Relaxed structures from a DFT study of Si on C's site near the interface of SiO2 on 4H-SiC(11-20)

They can include metastable forms and reference structures, such as a clean host or a free molecule. Learned potentials proposed many of the starting structures, and made any amorphous part.

A periodic cell (C79H4O57Si107, charge +2), relaxed in r2SCAN:
247
Lattice="10.6618 0 0 0 10.0772 0 0.455 0.5969 26.1351" pbc="T T T"
C 4.569 7.057 0.603
Si 1.116 7.342 0.617
Si 6.378 7.566 0.642
C 6.452 9.463 0.6
C 8.059 2.028 0.674
C 2.699 2.17 0.734
Si 4.595 5.153 0.748
Si 8.168 0.149 0.767
Si 6.306 2.676 0.818
C 6.357 4.548 0.801
C 0.902 4.612 0.838
C 9.971 7.117 0.758
Si 9.847 5.282 0.856
Si 2.422 0.323 1.039
Si 1.059 2.856 1.067
Si 5.449 0.14 2.169
Si 8.951 2.71 2.232
C 7.269 7.097 2.229
C 1.93 7.157 2.246
Si 3.714 7.737 2.194
C 3.658 9.624 2.224
Si 0.263 0.231 2.324
C 5.414 2.035 2.294
C 0.058 2.102 2.324
Si 3.68 2.722 2.307
C 3.688 4.601 2.285
C 8.992 4.59 2.321
Si 1.932 5.244 2.337
Si 7.229 5.213 2.329
Si 9.053 7.753 2.28
C 9.114 9.637 2.251
C 4.587 7.125 3.749
C 6.37 9.619 3.723
Si 2.821 0.168 3.845
Si 8.155 0.186 3.793
C 2.777 2.071 3.803
C 8.108 2.075 3.778
Si 6.328 2.68 3.83
C 1.025 4.607 3.835
C 6.337 4.574 3.829
Si 4.581 5.231 3.83
Si 9.899 5.221 3.85
C 9.92 7.114 3.8
Si 6.37 7.737 3.773
Si 1.024 7.757 3.823
Si 1.018 2.724 3.885
C 1.045 9.631 3.865
Si 5.484 0.174 5.32
C 5.455 2.066 5.347
Si 9 2.701 5.344
C 3.688 4.59 5.344
C 1.926 7.119 5.328
C 7.247 7.112 5.312
Si 3.705 7.738 5.325
Si 9.021 7.74 5.348
C 3.714 9.621 5.339
C 9.019 9.629 5.33
Si 0.132 0.178 5.381
C 0.115 2.076 5.361
Si 3.687 2.7 5.359
C 9.015 4.586 5.355
Si 1.921 5.23 5.382
Si 7.239 5.216 5.363
C 4.588 7.109 6.847
Si 2.805 0.178 6.887
Si 8.13 0.178 6.88
C 2.792 2.072 6.868
C 8.123 2.072 6.866
Si 1.02 2.703 6.911
Si 6.349 2.695 6.893
C 1.025 4.589 6.89
C 6.355 4.583 6.882
Si 4.584 5.217 6.891
Si 9.911 5.22 6.895
C 9.918 7.114 6.865
Si 1.031 7.74 6.887
Si 6.363 7.735 6.866
C 1.028 9.627 6.89
C 6.361 9.621 6.85
C 5.458 2.069 8.412
C 10.788 2.074 8.427
Si 3.684 2.695 8.415
Si 9.014 2.699 8.415
C 3.693 4.582 8.41
C 9.024 4.585 8.409
Si 1.921 5.218 8.436
Si 7.25 5.216 8.423
C 1.924 7.111 8.405
C 7.255 7.11 8.389
Si 3.7 7.733 8.399
Si 9.029 7.737 8.414
C 3.692 9.619 8.401
C 9.021 9.624 8.401
Si 5.465 10.253 8.406
Si 10.795 10.257 8.433
C 2.788 2.064 9.923
C 8.12 2.07 9.931
C 6.363 4.581 9.948
Si 9.922 5.217 9.947
C 4.596 7.103 9.912
C 9.928 7.11 9.934
Si 6.371 7.734 9.934
C 6.352 9.622 9.931
Si 2.795 10.249 9.947
Si 8.127 10.253 9.944
Si 1.018 2.698 9.979
Si 6.346 2.693 9.961
C 1.034 4.585 9.961
Si 4.59 5.211 9.953
Si 1.036 7.737 9.955
C 1.019 9.627 9.954
Si 3.708 7.719 11.449
C 5.442 2.07 11.488
C 10.775 2.085 11.523
Si 3.67 2.686 11.458
Si 9.006 2.696 11.465
C 3.7 4.567 11.475
C 9.04 4.585 11.467
Si 1.936 5.217 11.505
Si 7.263 5.212 11.484
C 1.935 7.109 11.476
C 7.285 7.108 11.45
Si 9.056 7.74 11.482
C 3.683 9.607 11.469
C 9.013 9.624 11.468
Si 5.445 10.256 11.473
Si 10.786 10.263 11.5
C 2.735 2.039 12.927
C 4.652 7.039 12.913
C 8.077 2.045 12.965
Si 6.33 2.691 13.042
C 6.381 4.573 13.03
Si 4.6 5.163 13.022
Si 9.959 5.24 12.986
C 9.96 7.119 13.02
Si 1.077 7.747 13.036
Si 6.387 7.742 12.964
C 1.004 9.621 13.024
C 6.311 9.63 12.993
Si 2.767 10.238 13.005
Si 8.086 10.226 13.001
Si 1.022 2.732 13.078
C 1.087 4.629 13.071
Si 8.966 2.739 14.389
Si 3.859 7.684 14.415
Si 3.569 2.596 14.452
C 9.041 4.612 14.477
Si 7.293 5.303 14.507
C 7.266 7.161 14.504
C 3.728 9.528 14.483
C 8.987 9.554 14.484
Si 10.692 10.219 14.519
C 5.359 2.038 14.562
C 10.704 2.033 14.57
C 3.729 4.5 14.598
Si 1.992 5.329 14.636
C 2.075 7.213 14.564
Si 9.026 7.696 14.554
Si 5.453 10.227 14.581
H 8.498 9.939 15.387
H 2.868 2.087 15.647
O 4.763 7.269 15.749
O 3.071 9.511 15.807
O 6.202 9.478 15.839
O 8.37 2.331 15.865
O 5.483 2.685 15.874
O 0.958 5.042 15.863
O 6.449 5.006 15.873
Si 10.007 5.28 15.941
O 9.694 6.897 15.879
O 0.562 9.483 15.877
O 0.28 2.413 15.986
Si 5.007 4.273 15.977
Si 6.299 7.832 15.962
Si 1.799 8.444 15.975
Si 9.581 2.742 16.881
O 9.559 4.352 17.221
O 4.359 4.571 17.404
O 6.966 7.513 17.406
O 1.721 7.706 17.399
O 9.419 1.839 18.179
Si 7.199 8.114 18.89
Si 4.514 4.379 18.977
Si 1.689 8.013 18.973
O 8.545 9.019 18.978
O 5.855 8.922 19.267
O 0.538 9.09 19.318
O 3.823 3.018 19.446
O 6.062 4.326 19.417
O 3.189 8.438 19.364
Si 9.186 2.094 19.743
O 3.755 5.611 19.679
O 1.364 6.7 19.866
O 4.144 0.591 20.026
O 7.442 6.979 20.01
Si 4.469 9.11 20.049
Si 9.766 9.328 20.005
O 7.653 2.369 20.131
O 10.135 3.333 20.167
O 1.682 1.872 20.298
Si 3.295 1.87 20.412
O 9.652 0.773 20.521
Si 2.467 5.809 20.627
Si 6.842 3.645 20.655
Si 0.856 3.119 20.935
O 1.773 4.421 20.995
O 7.85 4.74 21.273
Si 7.277 6.234 21.415
O 9.659 8.482 21.384
O 4.627 8.545 21.569
O 5.823 3.266 21.845
O 5.708 6.152 21.803
O 3.559 2.065 22.014
O 3.046 6.473 21.997
Si 4.51 7.104 22.288
O 0.48 2.813 22.474
Si 4.974 2.265 22.749
O 8.056 6.925 22.661
Si 8.89 8.296 22.771
O 5.854 0.938 22.985
O 7.895 9.481 23.216
Si 7.117 0.616 23.928
Si 1.036 2.745 23.94
O 4.707 7.187 23.903
O 10.013 8.145 23.952
O 8.132 1.879 24.053
O 1.66 1.254 24.18
O 4.592 2.808 24.227
O 2.188 3.79 24.43
O 7.832 4.359 24.472
O 3.605 9.368 24.524
O 10.414 3.024 24.902
Si 8.76 3.054 24.974
Si 2.419 10.276 25.099
Si 3.618 3.59 25.219
Si 4.036 7.902 25.159
Si 10.187 8.763 25.404
O 6.407 10.393 25.394
Si 7.849 5.67 25.488
O 7.554 7.319 25.489
O 4.277 5.014 25.622
O 2.583 7.276 25.648
O 1.173 9.227 25.559
O 9.41 10.155 25.602
O 9.47 5.524 25.668
H 6.039 2.811 25.775
H 1.859 5.462 26.044

A periodic cell (C79H4O57Si107, charge +2), relaxed in r2SCAN:
247
Lattice="10.6618 0 0 0 10.0772 0 0.455 0.5969 26.1351" pbc="T T T"
Si 0.239 0.575 0.044
Si 3.038 0.09 0.613
C 2.876 1.962 0.632
C 8.159 2.022 0.576
C 4.602 7.008 0.594
O 1.45 9.412 0.568
C 6.453 9.489 0.63
Si 4.575 5.108 0.675
Si 1.17 7.668 0.728
Si 8.166 0.122 0.797
Si 1.021 2.591 0.833
Si 6.374 2.665 0.782
C 0.992 4.487 0.782
C 6.385 4.574 0.763
C 10.047 7.183 0.78
Si 6.358 7.625 0.764
Si 9.993 5.269 0.867
Si 5.489 0.138 2.218
Si 3.716 2.637 2.225
Si 9.017 2.717 2.226
C 3.713 4.532 2.23
Si 3.744 7.674 2.236
C 3.728 9.572 2.204
C 5.493 2.028 2.278
C 9.027 4.603 2.298
Si 1.944 5.163 2.282
Si 7.249 5.203 2.33
C 1.963 7.079 2.262
C 7.266 7.083 2.276
Si 9.039 7.745 2.342
Si 10.562 0.285 2.403
C 0.11 2.123 2.409
C 8.898 9.598 2.384
C 1.004 9.611 3.732
Si 2.791 0.163 3.757
C 2.806 2.052 3.764
C 8.124 2.068 3.777
Si 6.355 2.671 3.831
C 1.048 4.59 3.825
C 6.356 4.558 3.82
Si 4.585 5.178 3.803
C 4.598 7.074 3.772
C 9.928 7.094 3.823
Si 1.038 7.722 3.806
Si 6.362 7.717 3.826
C 6.317 9.598 3.79
Si 8.063 0.174 3.881
Si 1.037 2.711 3.883
Si 9.926 5.2 3.854
Si 5.433 0.164 5.34
C 5.461 2.054 5.344
Si 3.69 2.679 5.335
Si 9.023 2.687 5.348
C 3.693 4.568 5.329
C 1.921 7.109 5.331
C 7.255 7.096 5.337
Si 3.693 7.722 5.328
C 3.663 9.608 5.3
Si 0.128 0.174 5.351
C 0.138 2.064 5.377
C 9.027 4.573 5.355
Si 1.926 5.216 5.366
Si 7.25 5.2 5.367
Si 9.027 7.729 5.369
C 9.011 9.619 5.358
C 4.583 7.099 6.849
Si 2.791 0.167 6.867
Si 8.121 0.171 6.899
C 2.797 2.06 6.858
C 8.126 2.063 6.869
Si 1.024 2.69 6.915
Si 6.351 2.684 6.894
C 1.032 4.58 6.886
C 6.357 4.572 6.881
Si 4.584 5.204 6.881
Si 9.918 5.208 6.899
C 9.918 7.102 6.88
Si 1.03 7.728 6.886
Si 6.357 7.726 6.882
C 1.018 9.613 6.865
C 6.343 9.613 6.859
C 5.459 2.063 8.416
C 10.789 2.067 8.434
Si 3.685 2.687 8.409
Si 9.015 2.692 8.422
C 3.694 4.575 8.406
C 9.025 4.578 8.413
Si 1.921 5.21 8.432
Si 7.25 5.209 8.426
C 1.921 7.105 8.406
C 7.252 7.103 8.401
Si 3.695 7.726 8.4
Si 9.026 7.73 8.425
C 3.683 9.613 8.391
C 9.013 9.617 8.414
Si 5.456 10.247 8.414
Si 10.787 10.252 8.423
C 2.788 2.061 9.924
C 8.119 2.067 9.941
C 4.592 7.1 9.915
C 9.925 7.106 9.943
Si 6.366 7.73 9.944
C 1.014 9.622 9.947
C 6.345 9.619 9.94
Si 2.79 10.246 9.943
Si 1.016 2.693 9.982
Si 6.345 2.69 9.968
C 1.033 4.58 9.961
C 6.362 4.578 9.953
Si 4.588 5.207 9.953
Si 9.921 5.212 9.953
Si 1.033 7.732 9.954
Si 8.121 10.25 9.954
C 5.442 2.07 11.499
C 10.774 2.084 11.527
Si 3.67 2.685 11.461
Si 9.004 2.696 11.479
C 3.698 4.567 11.479
C 9.036 4.583 11.475
Si 1.933 5.216 11.504
Si 7.259 5.212 11.491
C 1.931 7.108 11.473
C 7.281 7.108 11.461
Si 3.704 7.718 11.451
Si 9.052 7.739 11.489
C 3.678 9.607 11.471
C 9.008 9.624 11.477
Si 5.441 10.256 11.482
Si 10.782 10.262 11.497
C 2.737 2.042 12.934
C 4.65 7.042 12.917
C 8.077 2.05 12.99
C 6.378 4.576 13.039
Si 4.597 5.166 13.029
Si 9.954 5.239 12.994
C 9.956 7.12 13.026
Si 1.073 7.749 13.03
Si 6.384 7.745 12.975
C 1 9.623 13.023
C 6.305 9.635 13.006
Si 2.765 10.24 13.009
Si 8.081 10.231 13.011
Si 1.021 2.733 13.078
Si 6.328 2.695 13.059
C 1.083 4.629 13.071
Si 8.969 2.741 14.421
Si 3.857 7.689 14.417
Si 3.565 2.602 14.464
C 9.037 4.617 14.493
Si 7.288 5.307 14.519
C 2.074 7.216 14.548
C 7.262 7.166 14.516
C 3.724 9.531 14.493
C 8.985 9.561 14.489
Si 10.69 10.226 14.52
C 5.354 2.049 14.585
C 10.712 2.041 14.575
C 3.722 4.508 14.611
Si 1.989 5.335 14.63
Si 9.022 7.704 14.558
Si 5.448 10.234 14.599
H 8.498 9.944 15.394
H 2.862 2.089 15.655
O 4.758 7.271 15.754
O 3.062 9.498 15.817
O 8.414 2.335 15.92
O 5.467 2.703 15.899
O 6.439 5.016 15.884
O 0.959 5.061 15.859
Si 10.01 5.302 15.946
O 9.692 6.915 15.884
O 0.558 9.488 15.877
O 6.198 9.479 15.853
O 0.32 2.434 15.979
Si 4.991 4.296 16.002
Si 6.294 7.833 15.979
Si 1.783 8.433 15.959
Si 9.646 2.772 16.905
O 9.587 4.382 17.237
O 1.665 7.642 17.349
O 4.364 4.633 17.445
O 6.949 7.517 17.435
O 9.582 1.912 18.237
Si 1.75 7.845 18.934
Si 7.175 8.183 18.897
Si 4.604 4.276 18.985
O 8.62 8.934 18.981
O 5.867 9.125 19.141
O 3.345 8.012 19.223
O 4.346 2.713 19.258
O 6.147 4.477 19.415
O 0.668 8.987 19.363
O 3.605 10.411 19.667
Si 9.279 2.103 19.797
O 1.381 6.531 19.806
Si 4.413 9.049 19.838
O 1.871 2.34 19.944
O 3.65 5.167 19.915
Si 9.862 9.266 19.984
O 7.737 2.443 20.097
O 7.216 7.125 20.118
Si 3.381 1.818 20.159
O 10.156 3.319 20.398
O 9.716 0.717 20.482
Si 6.903 3.708 20.623
Si 2.421 5.753 20.769
Si 0.966 3.15 21.003
O 7.8 4.855 21.315
O 9.744 8.424 21.373
O 4.653 8.661 21.399
O 1.592 4.557 21.451
Si 7.155 6.316 21.5
O 3.709 1.867 21.759
O 5.887 3.233 21.776
O 3.016 6.66 21.982
O 5.627 6.279 22.053
O 0.911 2.261 22.344
Si 4.44 7.348 22.305
Si 5.024 2.193 22.619
O 8.016 6.982 22.703
Si 8.953 8.285 22.741
O 5.89 0.87 22.948
O 8.009 9.512 23.196
Si 7.157 0.604 23.896
Si 0.934 2.589 23.886
O 4.523 7.82 23.864
O 8.103 1.914 23.969
O 9.988 8.022 23.992
O 4.633 2.82 24.058
O 10.248 3.375 24.323
O 2.187 3.511 24.401
O 7.795 4.451 24.437
O 0.919 1.088 24.573
Si 8.738 3.121 24.812
Si 3.658 3.479 25.135
Si 4.044 8.303 25.3
O 4.03 9.945 25.448
O 6.524 10.393 25.387
O 4.255 4.963 25.541
Si 7.926 5.664 25.51
Si 9.5 8.301 25.48
O 7.873 7.502 25.604
O 2.486 7.799 25.562
H 6.09 2.822 25.734
O 9.531 5.6 25.681
O 9.291 9.914 25.663
H 1.919 5.45 26.001

A periodic cell (C79H4O57Si107, charge +1, net moment 1 μB), relaxed in r2SCAN:
247
Lattice="10.6618 0 0 0 10.0772 0 0.455 0.5969 26.1351" pbc="T T T"
Si 0.836 0.174 0.064
Si 2.999 0.163 0.578
C 8.125 2.03 0.601
C 2.932 2.099 0.629
Si 1.123 7.352 0.638
C 6.46 9.458 0.608
Si 4.587 5.133 0.724
C 4.61 7.011 0.669
Si 6.383 7.562 0.681
Si 8.146 0.139 0.765
Si 6.348 2.659 0.809
C 0.934 4.491 0.811
C 6.349 4.53 0.818
C 9.975 7.025 0.801
Si 1.083 2.633 0.918
Si 9.873 5.191 0.861
Si 5.487 0.118 2.197
Si 3.731 2.675 2.244
Si 9.001 2.687 2.225
Si 3.735 7.7 2.221
C 3.713 9.596 2.191
Si 10.692 0.243 2.282
C 5.481 2.009 2.303
C 3.694 4.559 2.262
C 8.995 4.554 2.336
Si 1.925 5.171 2.297
Si 7.231 5.182 2.336
C 1.947 7.111 2.252
C 7.267 7.066 2.255
Si 9.036 7.712 2.297
C 8.973 9.602 2.304
C 0.106 2.104 2.391
Si 2.805 0.167 3.746
C 1.024 9.614 3.74
Si 8.106 0.159 3.825
C 8.127 2.048 3.78
C 2.8 2.06 3.767
Si 6.355 2.661 3.832
C 1.033 4.59 3.833
C 6.341 4.552 3.84
Si 4.578 5.196 3.812
Si 9.91 5.194 3.848
C 4.59 7.091 3.773
C 9.92 7.092 3.812
Si 1.026 7.731 3.79
Si 6.367 7.708 3.792
C 6.348 9.588 3.765
Si 1.028 2.707 3.874
Si 0.136 0.169 5.327
Si 5.454 0.157 5.317
C 5.462 2.049 5.348
Si 3.69 2.68 5.33
Si 9.019 2.68 5.338
C 3.688 4.572 5.338
C 1.919 7.11 5.321
C 7.251 7.091 5.327
Si 3.695 7.726 5.317
Si 9.025 7.722 5.349
C 3.679 9.612 5.295
C 9.02 9.611 5.336
C 0.135 2.061 5.373
C 9.021 4.567 5.36
Si 1.921 5.218 5.364
Si 7.244 5.197 5.364
C 4.583 7.1 6.848
Si 2.798 0.168 6.854
Si 8.128 0.167 6.875
C 2.797 2.061 6.858
C 8.127 2.06 6.867
Si 1.024 2.689 6.904
Si 6.351 2.681 6.888
C 1.028 4.579 6.887
C 6.355 4.57 6.887
Si 4.582 5.205 6.878
Si 9.914 5.206 6.892
C 9.918 7.1 6.872
Si 1.03 7.728 6.872
Si 6.359 7.723 6.866
C 1.023 9.614 6.857
C 6.351 9.61 6.851
C 5.46 2.062 8.416
C 10.791 2.067 8.43
Si 3.685 2.686 8.402
Si 9.016 2.69 8.413
C 3.693 4.575 8.408
C 9.024 4.577 8.413
Si 1.92 5.21 8.426
Si 7.249 5.208 8.421
C 1.922 7.105 8.4
C 7.253 7.102 8.396
Si 3.697 7.727 8.391
Si 9.028 7.729 8.411
C 3.686 9.614 8.386
C 9.017 9.616 8.402
Si 5.462 10.245 8.4
Si 10.792 10.25 8.409
C 2.789 2.061 9.922
C 8.12 2.067 9.938
Si 4.588 5.208 9.948
Si 9.921 5.213 9.946
C 4.594 7.101 9.912
C 9.926 7.106 9.937
Si 1.035 7.733 9.944
Si 6.368 7.73 9.934
C 1.016 9.623 9.941
C 6.348 9.619 9.933
Si 2.793 10.246 9.933
Si 8.125 10.249 9.941
Si 1.017 2.693 9.974
Si 6.346 2.69 9.961
C 1.033 4.581 9.96
C 6.363 4.578 9.953
Si 3.707 7.719 11.445
C 5.444 2.072 11.496
C 10.775 2.086 11.524
Si 3.671 2.686 11.455
Si 9.005 2.697 11.473
C 3.699 4.568 11.478
C 9.038 4.585 11.473
Si 1.934 5.217 11.498
Si 7.261 5.213 11.485
C 1.933 7.11 11.47
C 7.283 7.11 11.457
Si 9.054 7.741 11.479
C 3.68 9.609 11.466
C 9.011 9.626 11.469
Si 5.444 10.258 11.472
Si 10.785 10.264 11.488
C 2.738 2.044 12.931
C 4.652 7.045 12.915
C 8.079 2.053 12.988
C 6.38 4.58 13.037
Si 4.599 5.168 13.023
Si 9.955 5.242 12.988
C 9.958 7.123 13.02
Si 6.386 7.748 12.969
Si 1.077 7.752 13.025
C 1.002 9.626 13.018
C 6.307 9.638 12.999
Si 2.767 10.243 13.001
Si 8.084 10.233 13.001
Si 1.022 2.735 13.072
Si 6.33 2.698 13.052
C 1.085 4.632 13.068
Si 8.97 2.744 14.419
Si 3.861 7.693 14.415
Si 3.566 2.606 14.458
C 9.039 4.621 14.489
Si 7.29 5.312 14.515
C 2.077 7.221 14.549
C 7.265 7.171 14.514
Si 9.025 7.708 14.55
C 3.726 9.535 14.487
C 8.988 9.564 14.481
Si 10.693 10.23 14.512
C 10.712 2.045 14.573
C 5.355 2.053 14.579
C 3.724 4.511 14.606
Si 1.991 5.339 14.625
Si 5.45 10.238 14.589
H 8.502 9.948 15.386
H 2.866 2.094 15.651
O 4.764 7.281 15.753
O 3.064 9.506 15.812
O 6.202 9.489 15.845
O 8.416 2.34 15.919
O 5.471 2.707 15.892
O 6.441 5.021 15.881
O 0.961 5.065 15.855
Si 10.012 5.307 15.94
O 9.697 6.921 15.877
O 0.561 9.495 15.87
O 0.319 2.437 15.979
Si 4.992 4.3 15.998
Si 6.301 7.844 15.98
Si 1.786 8.441 15.961
Si 9.647 2.779 16.907
O 9.587 4.391 17.23
O 4.36 4.64 17.434
O 6.962 7.54 17.434
O 1.667 7.667 17.36
O 9.583 1.934 18.245
Si 1.747 7.886 18.947
Si 7.184 8.199 18.906
Si 4.596 4.305 18.983
O 8.62 8.966 18.991
O 5.872 9.132 19.147
O 3.34 8.063 19.229
O 4.271 2.763 19.274
O 6.148 4.467 19.389
O 0.658 9.02 19.37
O 3.643 10.446 19.701
Si 9.281 2.132 19.809
O 1.386 6.573 19.82
O 3.675 5.251 19.888
Si 4.426 9.071 19.866
O 1.827 2.296 20.009
Si 9.855 9.294 20.011
O 7.734 2.457 20.099
O 7.234 7.129 20.11
Si 3.359 1.839 20.203
O 10.154 3.354 20.401
O 9.724 0.751 20.493
Si 6.897 3.725 20.62
Si 2.443 5.795 20.766
Si 0.951 3.176 21.04
O 7.808 4.866 21.297
O 1.625 4.58 21.416
O 9.73 8.463 21.394
O 4.671 8.672 21.418
Si 7.185 6.334 21.508
O 3.695 1.905 21.793
O 5.864 3.269 21.759
O 5.654 6.295 22.045
O 3.039 6.681 21.99
Si 4.47 7.358 22.334
O 0.868 2.378 22.428
Si 5.017 2.245 22.645
O 8.062 6.988 22.694
Si 8.95 8.318 22.784
O 5.892 0.932 22.967
O 7.988 9.543 23.183
Si 7.163 0.638 23.912
O 4.556 7.807 23.886
O 8.121 1.94 23.99
Si 0.949 2.764 23.965
O 10.042 8.1 23.975
O 4.604 2.896 24.059
O 10.229 3.454 24.411
O 2.193 3.731 24.412
O 7.691 4.442 24.451
O 1.097 1.328 24.678
Si 8.705 3.172 24.857
Si 3.667 3.612 25.14
Si 4.073 8.206 25.356
O 6.5 10.413 25.384
O 4.299 5.069 25.531
Si 7.806 5.694 25.514
O 7.544 7.342 25.505
Si 10.147 8.666 25.454
O 3.964 9.835 25.486
O 2.632 7.434 25.638
O 9.352 10.061 25.626
O 9.411 5.503 25.706
O 1.085 9.237 25.691
H 6.055 2.794 25.774
H 1.859 5.416 26.018

A periodic cell (C79H4O57Si107, charge +1, net moment 1 μB), relaxed in r2SCAN:
247
Lattice="10.6618 0 0 0 10.0772 0 0.455 0.5969 26.1351" pbc="T T T"
Si 2.97 0.185 0.646
C 8.114 2.027 0.611
C 2.916 2.085 0.631
C 6.452 9.446 0.608
Si 4.572 5.125 0.719
C 4.589 7.009 0.664
Si 1.099 7.397 0.658
Si 6.373 7.548 0.675
Si 8.142 0.143 0.763
Si 6.339 2.652 0.812
C 0.914 4.448 0.794
C 6.339 4.523 0.811
Si 9.873 5.178 0.846
C 9.964 7.018 0.785
Si 0.998 2.554 0.851
Si 5.484 0.109 2.199
Si 3.717 2.661 2.246
Si 9.003 2.672 2.23
C 7.264 7.056 2.249
Si 3.723 7.684 2.228
C 3.704 9.584 2.217
Si 0.083 0.233 2.339
C 5.472 1.999 2.305
C 3.683 4.546 2.258
C 8.994 4.543 2.328
Si 1.906 5.142 2.276
Si 7.229 5.17 2.33
C 1.935 7.095 2.255
Si 9.038 7.697 2.287
C 9.011 9.592 2.282
C 0.109 2.082 2.41
Si 8.124 0.149 3.818
Si 2.812 0.156 3.774
C 2.8 2.047 3.776
C 8.126 2.037 3.782
Si 6.353 2.649 3.832
C 6.339 4.54 3.836
C 1.03 4.577 3.831
Si 4.573 5.182 3.809
Si 9.908 5.181 3.843
C 4.589 7.078 3.774
C 9.918 7.079 3.809
Si 1.027 7.71 3.802
Si 6.368 7.695 3.789
C 1.036 9.594 3.782
C 6.36 9.576 3.759
Si 1.028 2.694 3.878
Si 5.466 0.146 5.321
Si 0.14 0.159 5.349
Si 3.692 2.668 5.334
Si 9.022 2.668 5.341
C 3.689 4.559 5.339
C 1.923 7.094 5.329
C 7.252 7.08 5.326
Si 3.699 7.712 5.323
Si 9.026 7.709 5.348
C 3.692 9.598 5.309
C 9.025 9.599 5.336
C 0.138 2.05 5.383
C 5.464 2.037 5.351
C 9.02 4.556 5.358
Si 1.921 5.203 5.363
Si 7.243 5.184 5.362
Si 2.805 0.156 6.864
C 2.8 2.05 6.863
C 8.129 2.048 6.869
Si 1.026 2.678 6.91
Si 6.354 2.67 6.89
C 1.031 4.567 6.889
C 6.357 4.559 6.887
Si 4.584 5.193 6.879
Si 9.916 5.194 6.891
C 4.587 7.088 6.852
C 9.92 7.089 6.871
Si 1.033 7.715 6.877
Si 6.362 7.711 6.867
C 1.03 9.602 6.871
C 6.357 9.598 6.854
Si 8.133 10.233 6.876
C 5.464 2.051 8.418
C 10.794 2.056 8.435
Si 3.689 2.676 8.405
Si 9.019 2.679 8.413
C 3.697 4.564 8.409
C 9.027 4.567 8.413
Si 1.924 5.199 8.427
Si 7.253 5.197 8.421
C 1.926 7.094 8.405
C 7.256 7.092 8.397
Si 3.701 7.715 8.395
Si 9.031 7.718 8.412
C 3.692 9.602 8.394
C 9.022 9.606 8.403
Si 5.466 10.235 8.403
Si 10.797 10.24 8.417
C 2.793 2.051 9.925
C 8.124 2.057 9.938
Si 4.592 5.198 9.949
Si 9.925 5.203 9.945
C 4.598 7.091 9.915
C 9.93 7.097 9.938
Si 1.039 7.723 9.948
Si 6.372 7.721 9.936
C 1.021 9.613 9.947
C 6.353 9.609 9.936
Si 2.798 10.236 9.938
Si 8.129 10.24 9.941
Si 1.021 2.684 9.976
Si 6.35 2.68 9.962
C 1.037 4.571 9.961
C 6.366 4.569 9.953
Si 3.711 7.71 11.448
C 5.447 2.063 11.498
C 10.779 2.077 11.525
Si 3.674 2.678 11.457
Si 9.009 2.688 11.47
C 3.703 4.559 11.479
C 9.042 4.576 11.471
Si 1.938 5.208 11.499
Si 7.264 5.205 11.485
C 1.938 7.101 11.473
C 7.287 7.101 11.459
Si 9.058 7.732 11.48
C 3.685 9.6 11.469
C 9.015 9.617 11.47
Si 5.448 10.249 11.474
Si 10.789 10.255 11.491
C 2.742 2.036 12.933
C 4.655 7.037 12.919
C 8.08 2.044 12.981
C 6.384 4.572 13.037
Si 4.603 5.161 13.024
Si 9.96 5.235 12.986
C 9.963 7.115 13.02
Si 1.081 7.744 13.028
Si 6.39 7.74 12.972
C 1.007 9.618 13.019
C 6.311 9.63 13.001
Si 2.772 10.235 13.004
Si 8.087 10.225 13.001
Si 1.026 2.728 13.073
Si 6.332 2.69 13.052
C 1.089 4.625 13.069
Si 8.972 2.739 14.406
Si 3.867 7.685 14.42
Si 3.57 2.599 14.46
C 9.044 4.615 14.484
Si 7.295 5.305 14.513
C 7.269 7.165 14.518
C 3.731 9.528 14.489
C 8.991 9.557 14.481
Si 10.695 10.224 14.51
C 5.359 2.047 14.581
C 10.712 2.038 14.568
C 3.728 4.504 14.606
Si 1.995 5.332 14.627
C 2.081 7.214 14.553
Si 9.029 7.7 14.55
Si 5.455 10.231 14.592
H 8.505 9.941 15.386
H 2.867 2.089 15.653
O 4.771 7.275 15.757
O 3.069 9.5 15.814
O 6.208 9.483 15.848
O 8.405 2.335 15.899
O 5.47 2.701 15.896
O 6.449 5.011 15.879
O 0.964 5.055 15.857
Si 10.015 5.298 15.938
O 9.701 6.911 15.877
O 0.565 9.494 15.869
O 0.311 2.43 15.975
Si 4.998 4.295 15.996
Si 6.307 7.838 15.986
Si 1.788 8.439 15.961
Si 9.631 2.768 16.892
O 9.582 4.379 17.224
O 4.37 4.652 17.428
O 6.968 7.54 17.444
O 1.661 7.676 17.365
O 9.541 1.907 18.218
Si 1.744 7.933 18.946
Si 7.191 8.209 18.913
Si 4.604 4.349 18.983
O 8.623 8.984 18.995
O 5.881 9.145 19.147
O 3.336 8.118 19.219
O 4.274 2.815 19.298
O 6.153 4.507 19.4
O 0.657 9.071 19.358
O 3.679 10.492 19.706
Si 9.266 2.157 19.78
O 1.385 6.633 19.837
O 3.687 5.324 19.861
Si 4.435 9.103 19.865
O 1.826 2.318 19.969
Si 9.856 9.334 20.011
O 7.725 2.482 20.094
O 7.242 7.148 20.128
Si 3.357 1.877 20.205
O 10.152 3.406 20.294
O 9.717 0.792 20.491
Si 6.89 3.745 20.627
Si 2.454 5.841 20.755
Si 0.935 3.226 20.965
O 7.801 4.877 21.317
O 1.636 4.608 21.363
O 9.741 8.507 21.397
O 4.672 8.694 21.415
Si 7.2 6.354 21.527
O 3.666 1.943 21.802
O 5.857 3.272 21.761
O 3.052 6.697 21.997
O 5.675 6.34 22.088
O 0.792 2.445 22.348
Si 4.473 7.391 22.346
Si 5.003 2.253 22.647
O 8.112 6.989 22.697
Si 8.965 8.342 22.786
O 5.862 0.926 22.964
O 7.962 9.534 23.186
Si 7.13 0.626 23.913
Si 0.967 2.729 23.895
O 4.526 7.864 23.895
O 8.082 1.928 24.003
O 10.068 8.15 23.974
O 4.613 2.9 24.068
O 10.242 3.354 24.436
O 2.189 3.715 24.374
O 7.698 4.424 24.446
O 1.251 1.237 24.461
Si 8.702 3.147 24.863
Si 3.648 3.6 25.135
Si 4.03 8.221 25.37
O 6.462 10.385 25.386
O 4.272 5.061 25.535
Si 7.803 5.68 25.506
O 7.533 7.328 25.5
Si 10.155 8.702 25.459
O 3.862 9.848 25.547
O 2.576 7.474 25.63
O 9.342 10.095 25.606
O 9.41 5.487 25.69
H 6.051 2.78 25.777
O 1.046 9.335 25.79
H 1.834 5.387 26.003
Si 1.238 0.959 26.074
